Relaxed point defects in Te4Ga2AlIn (P3m1)

Each is one defect in a periodic cell, named by the atoms that it adds and removes. Nearby atoms may have rearranged, and its site needn't be the most stable one. Unless it was free, the lattice is the bulk crystal's, which may come from another functional.

One interstitial Te atom (Al7Ga14In7Te29, charge -1, atomic moments summing to 0.5 μB), relaxed in r2SCAN+rVV10:
57
Lattice="8.247 7.1421 0 -2.0618 10.7132 0 0 0 17.3279" pbc="T T T"
Te -0.045 4.79 1.779
Te 4.098 4.779 1.771
Te 6.167 8.349 1.764
Te 2.035 8.361 1.805
Te -0.032 11.946 1.772
Te 4.089 11.928 1.773
Te 6.137 15.476 1.758
Ga -0.047 2.411 3.005
Ga 2.016 5.966 3.01
Ga 6.146 5.971 2.999
Ga 4.101 9.55 3.013
Ga -0.07 9.557 2.99
Ga 2.019 13.121 3.007
Ga 6.126 13.122 3.012
Ga -0.068 2.408 5.433
Ga 2.008 5.946 5.444
Ga 6.133 5.977 5.425
Ga -0.082 9.567 5.424
Ga 4.102 9.554 5.448
Ga 2.029 13.131 5.426
Ga 6.118 13.102 5.432
Te 2.015 8.359 6.64
Te -0.062 4.778 6.686
Te 4.102 4.782 6.687
Te 6.16 8.337 6.701
Te 4.078 11.931 6.699
Te -0.032 11.958 6.651
Te 6.128 15.476 6.66
Te -0.432 9.781 9.788
Te 1.961 5.848 9.953
Te 4.116 9.647 10.051
Te -0.19 2.48 10.378
Te 5.981 6.038 10.429
Te 1.881 13.145 10.351
Te 6.065 13.235 10.39
Al 1.795 8.44 10.562
Al -0.031 4.917 11.499
Al -0.184 11.853 11.527
Al 3.977 11.914 11.474
Al 3.892 4.868 11.585
Al 5.954 8.428 11.639
Al 6.168 15.673 11.558
Te 1 8.624 12.927
In 0.084 5.012 14.146
In 3.26 7.731 14.109
In 4.067 11.812 14.106
In -0.093 11.713 14.219
In 6.16 15.693 14.243
In 3.928 4.689 14.256
In 6.265 8.518 14.305
Te 6.085 13.179 15.497
Te 2.012 12.998 15.62
Te 0.086 2.592 15.658
Te 6.017 6.017 15.657
Te 2.003 5.97 15.944
Te 4.176 9.679 15.904
Te -0.277 9.631 16.06

In in place of one Ga atom (Al7Ga13In8Te28, charge -2), relaxed in r2SCAN+rVV10:
56
Lattice="8.247 7.1421 0 -2.0618 10.7132 0 0 0 17.3279" pbc="T T T"
Te 0.037 4.97 1.572
Te 0.051 11.93 1.637
Te 6.188 8.367 1.686
Te 4.152 4.792 1.813
Te 4.174 11.942 1.809
Te 6.176 15.55 1.822
Te 2.06 8.418 1.854
Ga 0.042 2.656 2.987
Ga 2.056 6 2.997
Ga 4.183 9.529 3.004
Ga 2.023 13.089 2.982
Ga 6.251 13.149 3.007
Ga 6.22 6.088 3.075
Ga -0.104 9.698 3.104
In 0.039 0.906 4.952
Ga 1.976 5.81 5.433
Ga 4.195 9.446 5.443
Ga 2.038 12.96 5.42
Ga 6.328 13.013 5.445
Ga 6.077 5.884 5.514
Ga 0.094 9.416 5.534
Te 0.019 4.622 6.649
Te 4.207 11.871 6.597
Te 4.04 4.59 6.661
Te 2.182 8.181 6.665
Te 6.179 15.425 6.652
Te 6.036 8.182 6.862
Te 0.238 11.717 6.879
Te -0.025 2.378 10.183
Te 6.161 5.945 10.181
Te 2.045 5.952 10.163
Te -0.033 9.512 10.194
Te 4.088 9.54 10.188
Te 2.04 13.1 10.182
Te 6.161 13.092 10.158
Al -0.013 4.769 11.412
Al 4.108 4.762 11.429
Al 2.048 8.323 11.426
Al 6.16 8.332 11.421
Al -0.01 11.901 11.427
Al 4.111 11.92 11.433
Al 6.162 15.457 11.432
In -0.014 4.785 14.073
In 4.118 4.766 14.082
In 2.047 8.342 14.079
In 6.158 8.335 14.079
In -0.004 11.91 14.085
In 4.103 11.918 14.087
In 6.164 15.484 14.083
Te -0.025 2.397 15.561
Te 2.047 5.962 15.576
Te 6.161 5.959 15.594
Te -0.025 9.525 15.582
Te 4.094 9.535 15.586
Te 2.04 13.107 15.597
Te 6.16 13.108 15.584

In in place of one Al atom (Al6Ga14In8Te28, charge -2), relaxed in r2SCAN+rVV10:
56
Lattice="8.247 7.1421 0 -2.0618 10.7132 0 0 0 17.3279" pbc="T T T"
Te 0.019 4.756 1.74
Te 4.146 4.753 1.737
Te 6.209 8.317 1.718
Te 4.152 11.891 1.723
Te 6.199 15.455 1.748
Te 2.097 8.322 1.753
Te 0.024 11.89 1.759
Ga -0.003 2.374 2.979
Ga 2.071 5.941 2.986
Ga 6.193 5.949 2.984
Ga 0.007 9.504 2.995
Ga 4.152 9.519 2.98
Ga 2.083 13.085 2.981
Ga 6.185 13.08 2.99
Ga 0.007 2.383 5.415
Ga 2.073 5.954 5.417
Ga 6.204 5.95 5.417
Ga 0.011 9.512 5.433
Ga 4.141 9.511 5.411
Ga 2.076 13.088 5.417
Ga 6.193 13.099 5.424
Te 0.026 4.764 6.664
Te 4.15 4.761 6.659
Te 2.095 8.326 6.673
Te 6.212 8.326 6.667
Te 0.023 11.901 6.661
Te 4.152 11.887 6.659
Te 6.205 15.472 6.683
Te -0.177 2.534 10.057
Te 2.17 13.216 10.051
Te 6.248 6.09 10.238
Te -0.024 9.648 10.166
Te 2.069 6.027 10.273
Te 4.048 9.564 10.304
Te 6.117 13.211 10.251
Al -0.042 4.814 11.395
Al 4.195 4.791 11.382
Al 1.891 8.45 11.424
Al 6.216 8.458 11.45
Al 4.058 12.004 11.424
Al 6.294 15.617 11.421
In 2.043 2.669 12.089
In 4.121 4.655 14.036
In 0.026 4.647 14.053
In 1.974 8.313 14.089
In 6.227 8.334 14.113
In 4.051 11.911 14.085
In 6.235 15.456 14.1
In -0.053 11.573 14.198
Te 2.075 5.895 15.532
Te 4.081 9.49 15.546
Te 6.182 5.914 15.572
Te 6.158 13.034 15.556
Te -0.017 2.351 15.702
Te 2.013 13.051 15.654
Te -0.019 9.32 15.856

In in place of one Te atom (Al7Ga14In8Te27, charge +1), relaxed in r2SCAN+rVV10:
56
Lattice="8.247 7.1421 0 -2.0618 10.7132 0 0 0 17.3279" pbc="T T T"
Te 4.195 4.755 1.711
Te 2.122 8.315 1.713
Te 4.166 11.891 1.707
Te 6.25 15.445 1.716
Te 0.062 4.74 1.844
Te 6.236 8.322 1.861
Te 0.071 11.881 1.865
Ga 6.244 5.879 3.001
Ga 2.162 5.964 2.996
Ga 0.047 9.442 3.005
Ga 4.113 9.55 3.004
Ga 2.157 13.125 3.004
Ga 6.178 13.089 2.994
Ga 0.049 2.367 3.119
Ga 2.124 5.942 5.429
Ga 6.226 5.92 5.435
Ga 0.046 9.494 5.438
Ga 4.146 9.529 5.439
Ga 2.127 13.093 5.439
Ga 6.221 13.086 5.431
Ga 0.047 2.368 5.529
Te 4.179 4.746 6.686
Te 0.062 4.782 6.669
Te 2.12 8.311 6.677
Te 6.208 8.302 6.663
Te 0.09 11.873 6.67
Te 4.189 11.896 6.689
Te 6.241 15.458 6.675
Te -0.058 2.416 9.908
Te 2.007 5.984 10.162
Te 6.164 5.952 10.165
Te -0.073 9.529 10.175
Te 4.031 9.557 10.193
Te 6.09 13.094 10.185
Te 2.013 13.171 10.206
Al -0.055 4.709 11.305
Al 6.206 8.389 11.263
Al -0.122 11.977 11.269
Al 4.088 4.849 11.438
Al 1.989 8.344 11.421
Al 6.148 15.46 11.437
Al 4.04 11.923 11.458
In -0.092 4.299 13.946
In 6.498 8.554 13.91
In -0.349 12.164 13.93
In 4.118 4.97 14.1
In 1.959 8.313 14.083
In 3.952 11.874 14.12
In 6.221 15.39 14.1
Te 1.811 5.823 15.517
Te 6.3 6.144 15.522
Te 4.223 9.389 15.482
Te -0.073 9.739 15.518
Te 6.196 12.906 15.525
Te 1.847 13.216 15.505
In 0.071 2.266 16.844

In in place of one Te atom (Al7Ga14In8Te27, charge +3), relaxed in r2SCAN+rVV10:
56
Lattice="8.247 7.1421 0 -2.0618 10.7132 0 0 0 17.3279" pbc="T T T"
Te 4.155 4.792 1.643
Te 2.076 8.338 1.639
Te 4.093 11.904 1.633
Te 6.207 15.448 1.643
Te 0.013 4.681 1.734
Te -0.072 11.942 1.715
Te 6.262 8.382 1.764
Ga 6.224 5.909 2.904
Ga 2.104 5.978 2.895
Ga -0.007 9.48 2.893
Ga 4.074 9.567 2.912
Ga 2.063 13.146 2.883
Ga 6.124 13.078 2.889
Ga 0.009 2.392 3.123
Ga 2.039 5.952 5.338
Ga 6.183 5.975 5.345
Ga -0.007 9.548 5.335
Ga 2.033 13.093 5.33
Ga 6.184 13.09 5.332
Ga 4.132 9.534 5.355
Ga -0.002 2.389 5.533
Te 4.127 4.765 6.542
Te 6.197 15.476 6.545
Te 0.001 4.811 6.635
Te 2.069 8.336 6.551
Te 6.159 8.316 6.641
Te 0.044 11.882 6.636
Te 4.126 11.921 6.563
Te -0.009 2.373 10.093
Te 6.195 5.943 10.286
Te 2.048 5.956 10.261
Te -0.01 9.498 10.283
Te 4.096 9.508 10.318
Te 2.059 13.113 10.276
Te 6.122 13.072 10.275
Al -0.017 4.697 11.365
Al 6.252 8.358 11.407
Al -0.05 11.928 11.381
Al 4.12 4.783 11.51
Al 2.045 8.307 11.538
Al 4.087 11.888 11.549
Al 6.19 15.442 11.52
In -0.054 4.781 14.047
In 6.261 8.35 14.104
In 0.055 11.889 14.069
In 4.115 4.855 14.169
In 2.02 8.279 14.204
In 4.032 11.852 14.212
In 6.221 15.419 14.18
Te 1.935 5.84 15.707
Te 6.254 6.008 15.674
Te 4.188 9.416 15.679
Te -0.033 9.594 15.699
Te 6.182 12.969 15.689
Te 1.958 13.172 15.687
In -0.065 2.344 16.765

In in place of one Te atom (Al7Ga14In8Te27, charge -1), relaxed in r2SCAN+rVV10:
56
Lattice="8.247 7.1421 0 -2.0618 10.7132 0 0 0 17.3279" pbc="T T T"
Te 4.152 4.749 1.743
Te 2.071 8.301 1.747
Te 4.141 11.887 1.741
Te 6.204 15.457 1.734
Te 0.017 4.735 1.776
Te 6.182 8.308 1.805
Te 0.036 11.881 1.797
Ga 0.002 2.358 3.029
Ga 2.082 5.931 3.001
Ga 6.193 5.91 3.013
Ga 0.004 9.481 3.004
Ga 4.098 9.522 3.01
Ga 2.095 13.097 3.007
Ga 6.178 13.087 2.993
Ga 2.074 5.925 5.436
Ga 6.194 5.917 5.447
Ga 0.006 9.494 5.439
Ga 4.118 9.515 5.441
Ga 2.085 13.087 5.442
Ga 6.194 13.082 5.431
Ga 0.006 2.356 5.457
Te 0.017 4.742 6.68
Te 4.141 4.742 6.702
Te 2.084 8.302 6.682
Te 6.193 8.308 6.677
Te 0.037 11.877 6.672
Te 4.158 11.888 6.688
Te 6.211 15.45 6.701
Te 0.021 2.313 10.082
Te 2.046 5.909 10.189
Te 6.18 5.954 10.201
Te -0.028 9.512 10.204
Te 4.048 9.524 10.166
Te 2.061 13.136 10.199
Te 6.165 13.068 10.227
Al 0 4.65 11.411
Al 2.022 8.284 11.423
Al 6.181 8.373 11.391
Al 4.087 11.885 11.447
Al 4.139 4.79 11.476
Al 0.037 11.908 11.513
Al 6.18 15.461 11.46
In -0.122 4.099 14.013
In 6.265 8.875 14.013
In 1.902 8.232 14.075
In 4.05 11.906 14.111
In 6.184 15.5 14.119
In 4.165 4.972 14.15
In -0.155 12.345 14.17
Te 1.815 5.751 15.508
Te 6.307 6.35 15.487
Te -0.024 9.719 15.492
Te 6.23 13.029 15.489
Te 3.948 9.459 15.553
Te 2.165 13.281 15.618
In -0.044 2.08 16.414

In in place of one Te atom (Al7Ga14In8Te27, charge -3), relaxed in r2SCAN+rVV10:
56
Lattice="8.247 7.1421 0 -2.0618 10.7132 0 0 0 17.3279" pbc="T T T"
In 0.04 11.928 1.132
Te 4.184 4.77 1.833
Te 2.085 8.291 1.839
Te 6.207 8.367 1.844
Te 4.215 11.873 1.839
Te 6.151 15.423 1.836
Te 0.025 4.823 1.85
Ga 0.294 2.255 2.826
Ga -0.03 9.832 2.777
Ga 1.851 12.92 2.816
Ga 2.113 5.938 3.028
Ga 6.194 5.985 3.025
Ga 4.117 9.508 3.023
Ga 6.202 13.089 3.08
Ga 0.033 2.393 5.301
Ga -0.006 9.545 5.259
Ga 2.078 13.084 5.301
Ga 2.089 5.945 5.463
Ga 6.201 5.956 5.462
Ga 4.141 9.523 5.458
Ga 6.204 13.088 5.506
Te 4.161 4.749 6.705
Te 0.05 4.753 6.723
Te 2.064 8.346 6.668
Te 6.233 8.341 6.686
Te 0.032 11.894 6.653
Te 4.151 11.888 6.725
Te 6.223 15.492 6.699
Te -0.017 2.376 10.211
Te 2.021 5.956 10.183
Te 6.174 5.966 10.168
Te -0.009 9.56 10.223
Te 4.109 9.556 10.196
Te 2.021 13.1 10.226
Te 6.123 13.106 10.232
Al 4.112 4.797 11.445
Al 2.068 8.337 11.443
Al -0.032 4.764 11.458
Al 6.164 8.334 11.451
Al -0.017 11.93 11.51
Al 4.085 11.913 11.499
Al 6.18 15.502 11.454
In -0.055 4.695 14.114
In 4.126 4.719 14.099
In 2.033 8.315 14.097
In 6.172 8.36 14.108
In 6.206 15.482 14.112
In -0.02 11.907 14.188
In 4.056 11.94 14.162
Te 2.024 5.927 15.572
Te 6.161 5.947 15.588
Te 4.087 9.51 15.612
Te 6.164 13.102 15.62
Te -0.036 2.362 15.711
Te -0.007 9.497 15.67
Te 1.997 13.103 15.749

In in place of one Te atom (Al7Ga14In8Te27, charge +2, atomic moments summing to 0.5 μB), relaxed in r2SCAN+rVV10:
56
Lattice="8.247 7.1421 0 -2.0618 10.7132 0 0 0 17.3279" pbc="T T T"
Te 4.2 4.769 1.659
Te 2.116 8.316 1.661
Te 4.147 11.896 1.652
Te 6.245 15.438 1.654
Te 0.058 4.704 1.78
Te 6.275 8.349 1.801
Te 0.028 11.906 1.808
Ga 6.259 5.889 2.938
Ga 2.157 5.961 2.936
Ga 0.036 9.44 2.939
Ga 4.11 9.555 2.939
Ga 2.144 13.14 2.941
Ga 6.169 13.08 2.93
Ga 0.045 2.379 3.12
Ga 2.104 5.943 5.376
Ga 6.225 5.938 5.379
Ga 0.04 9.509 5.377
Ga 4.154 9.521 5.381
Ga 2.103 13.09 5.383
Ga 6.223 13.081 5.372
Ga 0.042 2.376 5.53
Te 0.053 4.795 6.648
Te 4.173 4.751 6.613
Te 2.113 8.317 6.612
Te 6.201 8.301 6.64
Te 0.088 11.867 6.642
Te 4.179 11.896 6.617
Te 6.24 15.459 6.605
Te -0.047 2.408 9.985
Te 2.011 5.979 10.215
Te 6.166 5.95 10.209
Te -0.06 9.532 10.228
Te 4.045 9.547 10.237
Te 2.012 13.15 10.245
Te 6.092 13.091 10.235
Al -0.052 4.706 11.333
Al 6.21 8.381 11.306
Al -0.112 11.967 11.329
Al 4.094 4.827 11.471
Al 2.002 8.342 11.47
Al 4.043 11.913 11.503
Al 6.154 15.461 11.479
In -0.095 4.446 14.012
In 6.398 8.495 13.988
In -0.243 12.102 14.021
In 4.111 4.939 14.131
In 1.978 8.32 14.132
In 6.215 15.405 14.139
In 3.967 11.872 14.166
Te 1.845 5.844 15.584
Te 6.278 6.102 15.582
Te 4.203 9.407 15.572
Te -0.065 9.692 15.595
Te 6.179 12.938 15.594
Te 1.887 13.216 15.587
In 0.087 2.272 16.818

In in place of one Te atom (Al7Ga14In8Te27, charge -2, atomic moments summing to 0.5 μB), loosely relaxed in r2SCAN+rVV10:
56
Lattice="8.247 7.1421 0 -2.0618 10.7132 0 0 0 17.3279" pbc="T T T"
In 0.051 11.911 1.543
Te 4.231 4.812 1.768
Te 0.038 4.865 1.776
Te 2.125 8.253 1.781
Te 6.176 8.38 1.768
Te 4.261 11.866 1.757
Te 6.132 15.408 1.774
Ga -0.009 9.61 2.75
Ga 0.134 2.367 2.785
Ga 2.05 13.036 2.769
Ga 2.137 5.912 3.002
Ga 6.225 6.023 3.002
Ga 4.111 9.521 2.995
Ga 6.213 13.088 3.043
Ga 0.015 9.508 5.229
Ga 0.014 2.416 5.257
Ga 2.128 13.109 5.25
Ga 2.111 5.944 5.436
Ga 6.217 5.98 5.438
Ga 4.138 9.531 5.429
Ga 6.208 13.096 5.467
Te 0.05 11.906 6.522
Te 2.076 8.342 6.643
Te 4.184 4.747 6.666
Te 0.056 4.758 6.673
Te 6.238 8.366 6.655
Te 4.154 11.896 6.684
Te 6.236 15.5 6.661
Te -0.032 2.368 10.234
Te 2.016 5.95 10.245
Te 6.15 5.954 10.24
Te -0.032 9.54 10.232
Te 4.083 9.531 10.245
Te 2.009 13.093 10.234
Te 6.127 13.095 10.266
Al -0.038 4.747 11.494
Al 4.093 4.761 11.496
Al 2.031 8.335 11.493
Al 6.156 8.336 11.493
Al -0.028 11.908 11.51
Al 4.071 11.906 11.51
Al 6.171 15.489 11.494
In 6.155 8.344 14.147
In -0.049 4.724 14.151
In 4.091 4.734 14.151
In 2.021 8.326 14.15
In -0.035 11.897 14.18
In 4.057 11.921 14.169
In 6.179 15.484 14.151
Te 2.011 5.94 15.629
Te 6.143 5.947 15.627
Te 4.082 9.517 15.643
Te 6.141 13.095 15.637
Te -0.045 2.367 15.698
Te -0.031 9.511 15.693
Te 1.996 13.09 15.723

Ga in place of one Al atom (Al6Ga15In7Te28, charge -1, atomic moments summing to 0.5 μB), relaxed in r2SCAN+rVV10:
56
Lattice="8.247 7.1421 0 -2.0618 10.7132 0 0 0 17.3279" pbc="T T T"
Te 6.214 8.32 1.744
Te 0.028 11.889 1.745
Te 4.16 11.895 1.744
Te 6.214 15.463 1.742
Te 0.027 4.756 1.752
Te 4.158 4.753 1.752
Te 2.091 8.329 1.755
Ga 0.013 2.373 2.985
Ga 2.079 5.946 2.99
Ga 6.207 5.947 2.992
Ga 0.01 9.514 2.997
Ga 4.146 9.52 2.99
Ga 2.079 13.082 2.984
Ga 6.2 13.089 2.995
Ga 0.016 2.378 5.418
Ga 6.209 5.949 5.426
Ga 2.075 5.954 5.422
Ga 0.017 9.515 5.433
Ga 4.14 9.517 5.423
Ga 2.074 13.087 5.418
Ga 6.2 13.099 5.429
Te 0.029 4.756 6.663
Te 4.153 4.758 6.66
Te 2.096 8.326 6.676
Te 6.217 8.329 6.668
Te 0.027 11.897 6.666
Te 4.151 11.896 6.662
Te 6.215 15.472 6.684
Te -0.067 2.436 10.14
Te 2.039 5.992 10.177
Te 6.175 6.015 10.239
Te 4.081 9.542 10.241
Te 2.066 13.139 10.165
Te 6.134 13.134 10.233
Te -0.03 9.67 10.345
Al 0.006 4.764 11.4
Al 4.095 4.769 11.403
Al 1.96 8.378 11.401
Al 6.197 8.397 11.443
Al 4.073 11.945 11.438
Al 6.229 15.535 11.405
Ga 2.026 2.45 11.936
In 2.064 8.281 14.049
In 6.14 15.432 14.049
In 0.012 4.707 14.068
In 4.094 4.724 14.068
In 6.197 8.344 14.101
In 4.086 11.889 14.096
In -0.019 11.879 14.232
Te 2.039 5.919 15.59
Te 6.166 5.943 15.57
Te -0.029 9.452 15.574
Te 4.087 9.496 15.584
Te 6.167 13.062 15.571
Te -0.055 2.392 15.688
Te 2.079 13.11 15.668

Ga in place of one Te atom (Al7Ga15In7Te27, charge +1), relaxed in r2SCAN+rVV10:
56
Lattice="8.247 7.1421 0 -2.0618 10.7132 0 0 0 17.3279" pbc="T T T"
Te 4.17 4.756 1.714
Te 2.107 8.327 1.713
Te 0.009 11.9 1.73
Te 4.149 11.894 1.717
Te 6.229 15.444 1.715
Te 0.043 4.747 1.827
Te 6.222 8.306 1.849
Ga 6.225 5.867 3.003
Ga 2.144 5.976 2.993
Ga 0.024 9.507 2.959
Ga 4.108 9.545 3
Ga 2.07 13.09 2.955
Ga 6.168 13.094 2.998
Ga 0.05 2.357 3.056
Ga 2.097 5.948 5.427
Ga 6.214 5.926 5.436
Ga 0.032 9.511 5.395
Ga 4.134 9.531 5.432
Ga 2.084 13.081 5.394
Ga 6.197 13.09 5.432
Ga 0.041 2.362 5.474
Te 4.159 4.735 6.659
Te 0.041 4.765 6.654
Te 2.095 8.324 6.664
Te 6.207 8.313 6.65
Te 0.064 11.872 6.663
Te 4.149 11.905 6.672
Te 6.24 15.47 6.662
Te -0.005 2.385 9.964
Te 6.199 5.949 10.201
Te 2.047 5.958 10.187
Te -0.018 9.545 10.217
Te 4.104 9.519 10.229
Te 2.031 13.141 10.239
Te 6.149 13.077 10.222
Al -0.003 4.676 11.338
Al 2.043 8.326 11.432
Al 6.27 8.37 11.354
Al -0.087 11.971 11.389
Al 6.197 15.454 11.44
Al 4.13 4.82 11.463
Al 4.078 11.902 11.46
In 0.018 4.327 13.994
In 6.666 8.511 14.003
In 4.186 4.925 14.12
In 1.964 8.265 14.091
In 3.986 11.86 14.115
In -0.344 12.154 14.08
In 6.284 15.452 14.102
Te 4.278 9.365 15.464
Te 6.237 12.924 15.505
Te 1.899 5.814 15.567
Te 6.342 6.094 15.57
Te 0.005 9.688 15.585
Te 1.921 13.19 15.55
Ga 6.996 10.19 16.772

Ga in place of one Te atom (Al7Ga15In7Te27, charge +3), relaxed in r2SCAN+rVV10:
56
Lattice="8.247 7.1421 0 -2.0618 10.7132 0 0 0 17.3279" pbc="T T T"
Te 4.144 4.846 1.587
Te 2.06 8.371 1.599
Te -0.107 12.003 1.647
Te 4.067 11.953 1.581
Te 6.189 15.485 1.594
Te -0.012 4.718 1.7
Te 6.243 8.436 1.714
Ga -0.026 9.537 2.83
Ga 6.095 13.119 2.848
Ga 2.034 13.197 2.823
Ga 2.095 6.013 2.851
Ga 6.213 5.953 2.85
Ga 4.055 9.62 2.864
Ga -0.009 2.425 3.089
Ga 2.005 5.992 5.297
Ga 6.159 6.028 5.297
Ga -0.026 9.602 5.273
Ga 4.11 9.578 5.309
Ga 2.008 13.144 5.271
Ga 6.168 13.137 5.291
Ga -0.025 2.43 5.504
Te 4.104 4.811 6.488
Te 2.041 8.382 6.497
Te 4.1 11.97 6.506
Te 6.179 15.53 6.489
Te -0.023 4.853 6.599
Te 6.133 8.357 6.602
Te 0.033 11.925 6.587
Te 0.009 2.343 10.113
Te 2.054 5.898 10.337
Te 6.225 5.919 10.33
Te 0.017 9.465 10.279
Te 2.093 13.089 10.279
Te 4.129 9.474 10.373
Te 6.166 13.02 10.357
Al -0.018 11.898 11.368
Al 0.009 4.625 11.472
Al 4.157 4.742 11.548
Al 6.29 8.327 11.468
Al 6.229 15.414 11.546
Al 2.06 8.276 11.556
Al 4.094 11.859 11.592
In 0.111 11.881 14.055
In -0.105 4.403 14.176
In 4.155 4.864 14.203
In 2.015 8.24 14.214
In 6.433 8.515 14.175
In 6.258 15.404 14.199
In 4.024 11.835 14.253
Te 6.304 6.066 15.645
Te 1.898 5.784 15.658
Te 4.197 9.38 15.678
Te -0.008 9.608 15.704
Te 6.197 12.952 15.683
Te 1.965 13.174 15.711
Ga -0.163 2.487 16.941

Ga in place of one Te atom (Al7Ga15In7Te27, charge -3), loosely relaxed in r2SCAN+rVV10:
56
Lattice="8.247 7.1421 0 -2.0618 10.7132 0 0 0 17.3279" pbc="T T T"
Ga 0.05 11.931 1.276
Te 0.025 4.802 1.838
Te 4.163 4.763 1.819
Te 2.097 8.317 1.823
Te 6.233 8.352 1.829
Te 4.196 11.884 1.831
Te 6.174 15.438 1.823
Ga -0.019 9.907 2.739
Ga 0.358 2.214 2.786
Ga 1.788 12.894 2.786
Ga 2.097 5.955 3.01
Ga 6.191 5.964 3.009
Ga 4.143 9.512 3.011
Ga 6.202 13.092 3.065
Ga -0.003 9.56 5.227
Ga 0.045 2.381 5.267
Ga 2.067 13.082 5.274
Ga 2.088 5.953 5.449
Ga 6.197 5.951 5.449
Ga 4.145 9.523 5.449
Ga 6.203 13.088 5.495
Te 0.05 4.745 6.698
Te 4.156 4.748 6.69
Te 6.237 8.338 6.668
Te 2.061 8.352 6.655
Te 0.033 11.896 6.65
Te 4.145 11.894 6.707
Te 6.23 15.495 6.678
Te -0.019 2.378 10.217
Te 2.019 5.955 10.207
Te 6.166 5.963 10.193
Te -0.011 9.561 10.225
Te 4.109 9.555 10.22
Te 2.019 13.101 10.227
Te 6.125 13.106 10.24
Al -0.036 4.759 11.473
Al 4.107 4.784 11.467
Al 2.059 8.342 11.457
Al 6.172 8.337 11.469
Al -0.017 11.929 11.518
Al 4.079 11.92 11.51
Al 6.182 15.503 11.463
In -0.047 4.693 14.131
In 4.121 4.7 14.125
In 2.025 8.322 14.112
In 6.18 8.356 14.126
In 6.207 15.485 14.121
In -0.021 11.906 14.199
In 4.043 11.94 14.175
Te 2.026 5.932 15.583
Te 6.16 5.944 15.597
Te 4.088 9.509 15.617
Te 6.16 13.099 15.62
Te -0.035 2.361 15.719
Te -0.013 9.502 15.682
Te 1.991 13.092 15.769

Ga in place of one Te atom (Al7Ga15In7Te27, charge +2, atomic moments summing to 0.6 μB), loosely relaxed in r2SCAN+rVV10:
56
Lattice="8.247 7.1421 0 -2.0618 10.7132 0 0 0 17.3279" pbc="T T T"
Te 4.149 4.829 1.622
Te 2.07 8.371 1.632
Te 4.085 11.949 1.608
Te 6.194 15.485 1.624
Te -0.057 11.977 1.723
Te 0.002 4.749 1.761
Te 6.227 8.412 1.757
Ga 6.209 5.947 2.897
Ga 2.11 6.015 2.9
Ga -0.019 9.519 2.883
Ga 4.063 9.618 2.904
Ga 6.103 13.128 2.893
Ga 2.066 13.188 2.883
Ga -0.009 2.421 3.101
Ga 2.043 6.004 5.342
Ga 6.17 6.002 5.339
Ga -0.014 9.581 5.325
Ga 4.104 9.58 5.347
Ga 2.036 13.139 5.329
Ga 6.167 13.141 5.335
Ga -0.016 2.424 5.517
Te 4.118 4.803 6.564
Te -0.005 4.851 6.618
Te 2.054 8.381 6.572
Te 6.139 8.352 6.622
Te 0.039 11.921 6.622
Te 4.118 11.958 6.575
Te 6.191 15.524 6.562
Te -0.005 2.356 10.031
Te 2.05 5.93 10.268
Te 6.211 5.907 10.268
Te -0.016 9.494 10.288
Te 4.098 9.491 10.29
Te 6.139 13.041 10.283
Te 2.05 13.1 10.3
Al -0.01 4.65 11.392
Al 6.264 8.335 11.379
Al -0.076 11.927 11.406
Al 4.137 4.78 11.521
Al 2.049 8.295 11.514
Al 4.088 11.863 11.547
Al 6.201 15.408 11.528
In -0.027 4.334 14.075
In 6.531 8.458 14.064
In -0.292 12.098 14.105
In 4.169 4.883 14.178
In 2.024 8.27 14.172
In 4.009 11.815 14.206
In 6.283 15.344 14.187
Te 1.895 5.792 15.613
Te 6.337 6.047 15.613
Te 4.27 9.343 15.593
Te -0.01 9.659 15.622
Te 6.236 12.868 15.623
Te 1.918 13.155 15.612
Ga -0.057 2.444 16.965

Al in place of one Ga atom (Al8Ga13In7Te28, charge -2), relaxed in r2SCAN+rVV10:
56
Lattice="8.247 7.1421 0 -2.0618 10.7132 0 0 0 17.3279" pbc="T T T"
Te 0.064 4.83 1.686
Te 6.232 15.603 1.733
Te 4.191 4.817 1.814
Te 2.084 8.385 1.828
Te 6.186 8.375 1.805
Te 4.141 11.951 1.753
Te -0.032 11.996 1.863
Ga 2.062 5.974 3.011
Ga 2.098 13.123 3.014
Al -0.139 2.57 3.071
Ga 6.246 6.003 3.068
Ga 0.011 9.595 3.064
Ga 4.17 9.629 3.071
Ga 6.229 13.29 3.167
Ga 6.323 11.47 4.848
Ga 2.18 13.068 5.449
Ga 0.142 2.293 5.526
Ga 2.045 5.877 5.45
Ga 6.327 5.943 5.509
Ga -0.039 9.477 5.504
Ga 4.104 9.493 5.511
Te 4.201 4.765 6.633
Te 2.04 8.24 6.69
Te 6.214 8.328 6.719
Te 0.203 11.836 6.739
Te 4.207 11.87 6.676
Te 6.233 15.427 6.684
Te 0.113 4.669 6.77
Te -0.095 2.431 10.194
Te 1.971 6.01 10.193
Te 6.091 6.011 10.172
Te -0.092 9.583 10.174
Te 4.027 9.582 10.175
Te 6.094 13.144 10.187
Te 1.974 13.163 10.192
Al -0.082 4.814 11.439
Al 4.046 4.828 11.442
Al 1.977 8.396 11.432
Al 6.092 8.384 11.43
Al -0.076 11.957 11.432
Al 4.04 11.957 11.433
Al 6.102 15.533 11.419
In -0.08 4.828 14.099
In 4.038 4.828 14.098
In 1.984 8.393 14.088
In 6.096 8.396 14.086
In -0.081 11.969 14.09
In 4.034 11.965 14.092
In 6.105 15.546 14.078
Te -0.094 2.441 15.59
Te 1.971 6.019 15.603
Te 6.098 6.015 15.593
Te -0.087 9.584 15.589
Te 4.032 9.586 15.599
Te 1.967 13.161 15.602
Te 6.09 13.167 15.585
